Relaxed structures from a DFT study of one Ru atom on free-standing graphene with a six-atom hole (one ring)

They can include metastable forms and reference structures, such as a clean host or a free molecule. Learned potentials proposed many of the starting structures, and made any amorphous part.

A slab (C66Ru), relaxed in r2SCAN+rVV10:
67
Lattice="14.7285 0 0 -7.3642 12.7552 0 0 0 14" pbc="T T F"
C 3.637 0.694 0.018
C 6.124 0.697 0.018
C 8.601 0.697 0.018
C 11.089 0.694 0.018
C 4.888 1.405 0.018
C 7.363 1.401 0.018
C 9.837 1.405 0.018
C 2.498 1.462 0.018
C 12.228 1.462 0.018
C 2.447 2.835 0.016
C 4.899 2.821 0.018
C 7.363 2.822 0.018
C 9.827 2.821 0.018
C 12.279 2.835 0.017
C -0.001 2.933 0.015
C 3.683 3.542 0.017
C 6.135 3.53 0.018
C 8.591 3.53 0.018
C 11.042 3.543 0.017
C -1.224 3.557 0.016
C 1.221 3.556 0.016
C 6.135 4.944 0.018
C 8.591 4.944 0.018
C -1.227 4.98 0.016
C 1.224 4.98 0.016
C 3.681 4.962 0.017
C 11.045 4.962 0.017
C -2.461 5.68 0.017
C -0.001 5.685 0.016
C 2.458 5.68 0.017
C 4.908 5.663 0.017
C 7.363 5.652 0.018
C 9.818 5.664 0.018
C -2.462 7.094 0.017
C -0.001 7.105 0.017
C 2.459 7.094 0.017
C 4.91 7.08 0.018
C 7.363 7.067 0.018
C 9.815 7.079 0.018
C -3.694 7.799 0.018
C -1.231 7.807 0.017
C 1.228 7.807 0.017
C 3.691 7.799 0.017
C 6.143 7.783 0.018
C 8.582 7.783 0.018
C -3.702 9.22 0.018
C -1.235 9.221 0.018
C 1.232 9.221 0.017
C 3.699 9.22 0.018
C 6.148 9.195 0.018
C 8.578 9.195 0.018
C -4.936 9.932 0.018
C -2.476 9.924 0.018
C -0.002 9.923 0.018
C 2.473 9.924 0.018
C 4.933 9.931 0.018
C 7.363 9.924 0.018
C -5.051 11.341 0.018
C -2.51 11.334 0.018
C -0.002 11.341 0.018
C 2.506 11.334 0.018
C 5.048 11.341 0.018
Ru 7.364 11.881 0.018
C -3.786 12.016 0.018
C -1.253 12.038 0.018
C 1.25 12.038 0.018
C 3.783 12.016 0.018

A slab (C66Ru), relaxed in r2SCAN+rVV10:
67
Lattice="14.7285 0 0 -7.3642 12.7552 0 0 0 14" pbc="T T F"
C 3.659 0.716 0.047
C 6.117 0.706 0.048
C 8.568 0.698 0.042
C 11.037 0.688 0.031
C 12.314 1.294 0.024
C 4.894 1.425 0.049
C 7.342 1.412 0.044
C 9.803 1.401 0.033
C 2.508 1.463 0.044
C 12.267 2.727 0.019
C 2.437 2.833 0.042
C 4.892 2.838 0.047
C 7.344 2.834 0.039
C 9.8 2.815 0.026
C -0.015 2.892 0.027
C -1.25 3.494 0.02
C 1.199 3.534 0.034
C 3.668 3.547 0.044
C 6.121 3.548 0.041
C 8.571 3.538 0.029
C 11.038 3.491 0.019
C -1.26 4.933 0.02
C 11.019 4.932 0.016
C 1.194 4.958 0.034
C 3.658 4.966 0.042
C 6.114 4.965 0.036
C 8.562 4.957 0.023
C -2.491 5.649 0.017
C -0.039 5.65 0.028
C 2.425 5.666 0.039
C 4.881 5.674 0.039
C 7.337 5.675 0.028
C 9.79 5.666 0.017
C -2.5 7.074 0.02
C -0.043 7.075 0.031
C 2.418 7.079 0.04
C 4.876 7.093 0.036
C 7.326 7.101 0.025
C 9.768 7.099 0.017
C -3.73 7.795 0.02
C -1.27 7.785 0.028
C 1.182 7.782 0.038
C 3.644 7.79 0.04
C 6.103 7.811 0.03
C 8.53 7.835 0.02
C -3.734 9.219 0.026
C -1.271 9.202 0.036
C 1.181 9.2 0.042
C 3.637 9.209 0.04
C 6.102 9.235 0.03
C 8.483 9.282 0.022
C -4.976 9.947 0.026
C -2.503 9.918 0.035
C -0.046 9.91 0.042
C 2.406 9.907 0.043
C 4.857 9.919 0.035
C 7.265 10.039 0.025
C -4.88 11.318 0.034
C -2.486 11.332 0.043
C -0.036 11.332 0.046
C 2.417 11.321 0.042
C 4.88 11.336 0.034
C -3.717 12.049 0.042
C -1.257 12.044 0.047
C 1.191 12.037 0.045
C 3.642 12.024 0.037
Ru 6.575 12.314 0.027

A slab (C66Ru, net moment 3 μB), relaxed in r2SCAN+rVV10:
67
Lattice="14.7285 0 0 -7.3642 12.7552 0 0 0 14" pbc="T T F"
Ru 0.744 0.466 0.02
C 3.678 0.729 0.016
C 6.132 0.711 0.013
C 8.585 0.702 0.014
C 11.054 0.699 0.017
C 2.447 1.425 0.017
C 4.907 1.427 0.014
C 7.362 1.414 0.014
C 9.814 1.411 0.016
C 12.207 1.438 0.021
C 0.057 2.702 0.021
C 2.47 2.833 0.017
C 4.919 2.84 0.015
C 7.371 2.835 0.016
C 9.828 2.827 0.019
C 12.297 2.809 0.022
C -1.164 3.47 0.024
C 1.22 3.511 0.019
C 3.69 3.539 0.016
C 6.144 3.545 0.017
C 8.595 3.541 0.019
C 11.055 3.532 0.022
C -1.211 4.914 0.024
C 1.216 4.934 0.021
C 3.678 4.954 0.018
C 6.141 4.961 0.019
C 8.593 4.96 0.022
C 11.05 4.955 0.024
C -0.007 5.647 0.023
C 2.443 5.65 0.02
C -2.449 5.651 0.025
C 4.904 5.662 0.02
C 7.365 5.666 0.021
C 9.819 5.674 0.024
C -2.472 7.083 0.025
C -0.019 7.071 0.022
C 2.435 7.067 0.02
C 4.892 7.071 0.02
C 7.359 7.089 0.022
C 9.81 7.098 0.025
C -3.703 7.817 0.025
C -1.246 7.791 0.023
C 1.204 7.78 0.02
C 3.658 7.771 0.02
C 6.122 7.774 0.021
C 8.578 7.81 0.023
C -1.254 9.21 0.02
C 1.197 9.197 0.018
C 3.646 9.188 0.018
C 6.111 9.193 0.019
C 8.565 9.25 0.022
C -3.724 9.258 0.023
C 7.322 9.831 0.017
C -2.483 9.934 0.021
C -0.026 9.912 0.018
C 2.427 9.904 0.017
C 4.876 9.894 0.017
C -4.954 10.025 0.023
C -2.485 11.348 0.018
C -0.02 11.334 0.015
C 2.432 11.319 0.015
C 4.812 11.262 0.015
C -5.001 11.46 0.022
C -1.248 12.049 0.015
C 1.209 12.038 0.014
C 3.675 12.021 0.015
C -3.721 12.062 0.018

A slab (C66Ru, net moment 2 μB), relaxed in r2SCAN+rVV10:
67
Lattice="14.7285 0 0 -7.3642 12.7552 0 0 0 14" pbc="T T F"
C 3.675 0.707 6.995
C 6.149 0.704 6.999
C 8.623 0.698 7.005
C 11.12 0.695 7.007
C 2.517 1.447 6.992
C 4.918 1.414 6.996
C 7.383 1.406 7.001
C 9.862 1.399 7.006
C 12.365 1.355 7.006
C 2.458 2.819 6.99
C 4.917 2.828 6.995
C 7.378 2.826 7.001
C 9.84 2.817 7.005
C 12.299 2.771 7.003
C -0.001 2.901 6.994
C -1.221 3.534 6.998
C 1.217 3.536 6.991
C 3.69 3.537 6.992
C 6.149 3.536 6.998
C 8.607 3.533 7.003
C 11.066 3.516 7.004
C 11.05 4.948 7.003
C -1.231 4.964 6.998
C 1.222 4.961 6.993
C 3.683 4.955 6.995
C 6.143 4.952 7
C 8.598 4.952 7.004
C -2.461 5.674 7.001
C -0.005 5.669 6.996
C 2.453 5.664 6.995
C 4.91 5.66 6.999
C 7.369 5.663 7.004
C 9.82 5.671 7.005
C -2.47 7.095 7.002
C -0.008 7.09 6.998
C 2.45 7.08 6.999
C 4.906 7.075 7.003
C 7.36 7.083 7.006
C 9.803 7.101 7.006
C -3.703 7.814 7.004
C -1.238 7.8 7.001
C 1.221 7.794 7
C 3.679 7.784 7.003
C 6.134 7.784 7.007
C 8.567 7.824 7.007
C -3.716 9.238 7.004
C -1.24 9.218 7.002
C 1.224 9.211 7.003
C 3.678 9.202 7.007
C 6.13 9.199 7.009
C 8.537 9.259 7.008
C -2.477 9.928 7.003
C -0.007 9.92 7.003
C 2.458 9.913 7.006
C 4.905 9.906 7.009
C -4.954 9.976 7.006
C 7.304 9.991 7.009
C -2.484 11.34 7.001
C 0.005 11.338 7.003
C 2.496 11.329 7.007
C 5.005 11.319 7.01
C -5.005 11.383 7.003
C -3.746 12.034 7
C -1.236 12.041 7.001
C 1.252 12.037 7.005
C 3.754 12.02 7.009
Ru 6.955 12.042 7.007

A slab (C66Ru, net moment 3 μB), relaxed in r2SCAN+rVV10:
67
Lattice="14.7285 0 0 -7.3642 12.7552 0 0 0 14" pbc="T T F"
Ru 0.827 0.002 6.998
C 3.699 0.711 6.994
C 6.148 0.712 6.994
C 8.595 0.712 6.996
C 11.058 0.717 6.999
C 2.427 1.329 6.995
C 4.921 1.42 6.993
C 7.37 1.422 6.994
C 9.817 1.426 6.997
C 12.213 1.451 6.998
C 0.011 2.724 6.994
C 2.445 2.764 6.993
C 4.916 2.833 6.993
C 7.369 2.844 6.994
C 9.821 2.843 6.996
C 12.279 2.827 6.995
C -1.186 3.49 6.994
C 1.203 3.474 6.994
C 3.669 3.507 6.994
C 11.045 3.549 6.995
C 6.139 3.551 6.995
C 8.591 3.556 6.996
C -1.213 4.929 6.994
C 1.221 4.915 6.994
C 3.678 4.94 6.996
C 6.142 4.971 6.998
C 8.592 4.977 6.998
C 11.046 4.971 6.996
C 0.003 5.642 6.994
C 2.448 5.64 6.996
C -2.448 5.661 6.996
C 4.906 5.669 6.999
C 7.364 5.688 7
C 9.818 5.691 6.998
C -2.458 7.088 6.997
C 0.001 7.069 6.996
C 2.454 7.067 6.999
C 4.917 7.096 7.003
C 7.369 7.115 7.003
C 9.813 7.118 7.001
C -3.69 7.818 7
C -1.226 7.787 6.997
C 1.224 7.78 6.998
C 3.678 7.784 7.002
C 6.149 7.828 7.005
C 8.583 7.842 7.004
C -1.227 9.207 6.998
C 1.225 9.201 7
C 3.679 9.207 7.005
C -3.697 9.251 7
C 6.178 9.267 7.007
C 8.565 9.283 7.004
C -2.452 9.925 6.998
C 0 9.913 6.998
C 2.453 9.914 7.002
C 4.909 9.927 7.007
C -4.925 9.995 7.001
C 7.369 10.033 7.005
C -2.444 11.339 6.997
C 0.007 11.336 6.997
C 2.452 11.331 7.001
C 4.843 11.301 7.006
C -4.94 11.433 6.999
C -1.219 12.048 6.996
C 1.229 12.044 6.998
C 3.689 12.037 7.003
C -3.67 12.051 6.997
